Relaxed structures: Fm-3m LiCl(100) on Fm-3m CsF(110)

6 cells of LiCl(100) on 3 of CsF(110), with [011] along [1-1-2]; the film is strained by +1.4% and −4.4% in the plane and +1.1% along its normal. The learned potential PET-MAD placed the film on the substrate, for up to three pairs of terminations. DFT then relaxed up to 6 Å on each side of the interface, with the rest of the substrate held and the rest of the film rigid, and the same atoms of each slab alone.

The interface (48 Cl, 27 Cs, 27 F and 48 Li atoms), relaxed in r2SCAN+rVV10:
150
Lattice="4.2077 5.9507 0 -8.4155 5.9507 0 0 0 51.2" pbc="T T F"
Cs -0.002 0.001 6.547
Cs -4.209 5.952 6.547
Cs -0.002 5.952 6.547
F -4.196 2.971 6.746
F 0.012 2.971 6.746
F -4.196 8.922 6.746
F -6.318 5.956 8.513
F -2.111 5.956 8.513
F 2.097 5.956 8.513
Cs -2.091 2.983 8.663
Cs -6.299 8.933 8.663
Cs -2.091 8.933 8.663
F -4.205 2.975 10.813
F 0.003 2.975 10.813
Cs -4.221 5.95 10.755
Cs -0.013 5.95 10.755
Cs 4.195 5.95 10.755
F -4.205 8.925 10.813
Cs -2.104 2.975 12.891
Cs 2.104 2.975 12.891
F -6.312 5.951 12.891
F -2.104 5.951 12.891
F 2.104 5.951 12.891
Cs -2.104 8.926 12.891
Cs 0 0 14.995
F -4.208 2.975 14.995
F 0 2.975 14.995
Cs -4.208 5.951 14.995
Cs 0 5.951 14.995
F -4.208 8.926 14.995
Cs -2.104 2.975 17.098
Cs 2.104 2.975 17.098
F -6.312 5.951 17.098
F -2.104 5.951 17.098
F 2.104 5.951 17.098
Cs -2.104 8.926 17.098
F 0.029 2.977 19.154
Cs -4.214 5.941 19.198
Cs -8.392 5.958 19.207
Cs 0.007 5.956 19.243
F -4.208 8.924 19.174
F -0.121 8.928 19.199
Cs -2.159 2.97 21.225
F -6.273 5.929 21.394
F 2.199 5.948 21.401
F -2.082 5.981 21.367
Cs -2.266 8.909 21.447
Cs -6.267 8.951 21.355
F -0.063 3.057 23.061
F -0.062 8.857 23.138
Cs -4.138 5.719 23.345
Cs 0.073 0.27 23.395
Cs 0.058 5.932 23.407
F -4.606 8.869 23.801
Li -4.902 8.964 25.527
Cl 0.786 2.481 26.523
Cl -1.962 4.597 26.47
Cl 2.898 5.506 26.483
Cl -2.609 9.575 26.513
Cl -4.761 6.553 26.588
Cl 0.137 7.498 26.62
Li -1.612 2.086 26.735
Li -4.412 4.005 26.77
Li -2.316 7.105 26.846
Li 0.522 4.903 26.859
Li -7.207 6.045 26.899
Li 0.894 2.557 29.128
Cl -1.615 2.062 29.18
Cl -4.423 4.066 29.195
Li -1.988 4.538 29.204
Cl 0.468 5.026 29.217
Li 2.933 5.475 29.168
Cl -7.241 6.027 29.237
Li -4.779 6.6 29.178
Cl -2.313 7.032 29.22
Li 0.151 7.532 29.183
Cl -5.127 9.015 29.242
Li -2.733 9.502 29.154
Li -1.62 2.067 31.773
Cl 0.834 2.563 31.773
Li -4.425 4.051 31.773
Cl -1.971 4.546 31.773
Li 0.484 5.042 31.773
Cl 2.938 5.538 31.773
Li -7.231 6.034 31.773
Cl -4.776 6.53 31.773
Li -2.321 7.026 31.773
Cl 0.133 7.522 31.773
Li -5.127 9.009 31.773
Cl -2.672 9.505 31.773
Cl -1.62 2.067 34.343
Li 0.834 2.563 34.343
Cl -4.425 4.051 34.343
Li -1.971 4.546 34.343
Cl 0.484 5.042 34.343
Li 2.938 5.538 34.343
Cl -7.231 6.034 34.343
Li -4.776 6.53 34.343
Cl -2.321 7.026 34.343
Li 0.133 7.522 34.343
Cl -5.127 9.009 34.343
Li -2.672 9.505 34.343
Li -1.62 2.067 36.914
Cl 0.834 2.563 36.914
Li -4.425 4.051 36.914
Cl -1.971 4.546 36.914
Li 0.484 5.042 36.914
Cl 2.938 5.538 36.914
Li -7.231 6.034 36.914
Cl -4.776 6.53 36.914
Li -2.321 7.026 36.914
Cl 0.133 7.522 36.914
Li -5.127 9.009 36.914
Cl -2.672 9.505 36.914
Cl -1.62 2.067 39.484
Li 0.834 2.563 39.484
Cl -4.425 4.051 39.484
Li -1.971 4.546 39.484
Cl 0.484 5.042 39.484
Li 2.938 5.538 39.484
Cl -7.231 6.034 39.484
Li -4.776 6.53 39.484
Cl -2.321 7.026 39.484
Li 0.133 7.522 39.484
Cl -5.127 9.009 39.484
Li -2.672 9.505 39.484
Cl 0.834 2.562 42.026
Cl -1.971 4.546 42.026
Cl 2.938 5.538 42.026
Cl -4.776 6.529 42.026
Cl 0.133 7.521 42.026
Cl -2.673 9.505 42.026
Li -1.613 2.073 42.093
Li -4.418 4.056 42.093
Li 0.491 5.048 42.093
Li -7.223 6.04 42.093
Li -2.314 7.032 42.093
Li -5.119 9.015 42.093
Li 0.837 2.567 44.472
Li -1.968 4.551 44.472
Li 2.941 5.543 44.472
Li -4.773 6.534 44.472
Li 0.136 7.526 44.472
Li -2.67 9.51 44.472
Cl -1.618 2.067 44.651
Cl -4.423 4.051 44.651
Cl 0.486 5.043 44.651
Cl -7.228 6.035 44.651
Cl -2.319 7.026 44.651
Cl -5.124 9.01 44.651

The strained slab of Fm-3m LiCl(100) alone (48 Cl and 48 Li atoms), relaxed in r2SCAN+rVV10:
96
Lattice="4.2077 5.9507 0 -8.4155 5.9507 0 0 0 32" pbc="T T F"
Cl 0.82 2.565 6.975
Cl -1.976 4.554 6.976
Cl 2.923 5.541 6.975
Cl -4.786 6.542 6.977
Cl 0.12 7.532 6.976
Cl -2.677 9.518 6.978
Li -1.635 2.078 7.165
Li -4.434 4.06 7.164
Li 0.471 5.05 7.168
Li -7.238 6.041 7.167
Li -2.33 7.038 7.167
Li -5.143 9.022 7.163
Li 0.822 2.571 9.524
Li -1.985 4.553 9.525
Li 2.925 5.543 9.518
Li -4.785 6.542 9.518
Li 0.124 7.535 9.522
Li -2.685 9.515 9.52
Cl -1.633 2.074 9.601
Cl -4.435 4.059 9.602
Cl 0.471 5.049 9.602
Cl -7.243 6.042 9.601
Cl -2.332 7.035 9.602
Cl -5.139 9.017 9.599
Li -1.632 2.075 12.147
Cl 0.822 2.57 12.147
Li -4.437 4.058 12.147
Cl -1.983 4.554 12.147
Li 0.472 5.05 12.147
Cl 2.926 5.546 12.147
Li -7.243 6.042 12.147
Cl -4.788 6.537 12.147
Li -2.333 7.033 12.147
Cl 0.121 7.529 12.147
Li -5.139 9.017 12.147
Cl -2.684 9.513 12.147
Cl -1.632 2.075 14.717
Li 0.822 2.57 14.717
Cl -4.437 4.058 14.717
Li -1.983 4.554 14.717
Cl 0.472 5.05 14.717
Li 2.926 5.546 14.717
Cl -7.243 6.042 14.717
Li -4.788 6.537 14.717
Cl -2.333 7.033 14.717
Li 0.121 7.529 14.717
Cl -5.139 9.017 14.717
Li -2.684 9.513 14.717
Li -1.632 2.075 17.288
Cl 0.822 2.57 17.288
Li -4.437 4.058 17.288
Cl -1.983 4.554 17.288
Li 0.472 5.05 17.288
Cl 2.926 5.546 17.288
Li -7.243 6.042 17.288
Cl -4.788 6.537 17.288
Li -2.333 7.033 17.288
Cl 0.121 7.529 17.288
Li -5.139 9.017 17.288
Cl -2.684 9.513 17.288
Cl -1.632 2.075 19.858
Li 0.822 2.57 19.858
Cl -4.437 4.058 19.858
Li -1.983 4.554 19.858
Cl 0.472 5.05 19.858
Li 2.926 5.546 19.858
Cl -7.243 6.042 19.858
Li -4.788 6.537 19.858
Cl -2.333 7.033 19.858
Li 0.121 7.529 19.858
Cl -5.139 9.017 19.858
Li -2.684 9.513 19.858
Cl 0.822 2.57 22.4
Cl -1.983 4.553 22.4
Cl 2.926 5.545 22.4
Cl -4.788 6.537 22.4
Cl 0.121 7.529 22.4
Cl -2.685 9.512 22.4
Li -1.625 2.08 22.467
Li -4.43 4.064 22.467
Li 0.479 5.056 22.467
Li -7.235 6.048 22.467
Li -2.326 7.039 22.467
Li -5.131 9.023 22.467
Li 0.825 2.575 24.846
Li -1.98 4.558 24.846
Li 2.929 5.55 24.846
Li -4.785 6.542 24.846
Li 0.124 7.534 24.846
Li -2.682 9.517 24.846
Cl -1.63 2.075 25.025
Cl -4.435 4.059 25.025
Cl 0.474 5.05 25.025
Cl -7.24 6.042 25.025
Cl -2.331 7.034 25.025
Cl -5.136 9.018 25.025
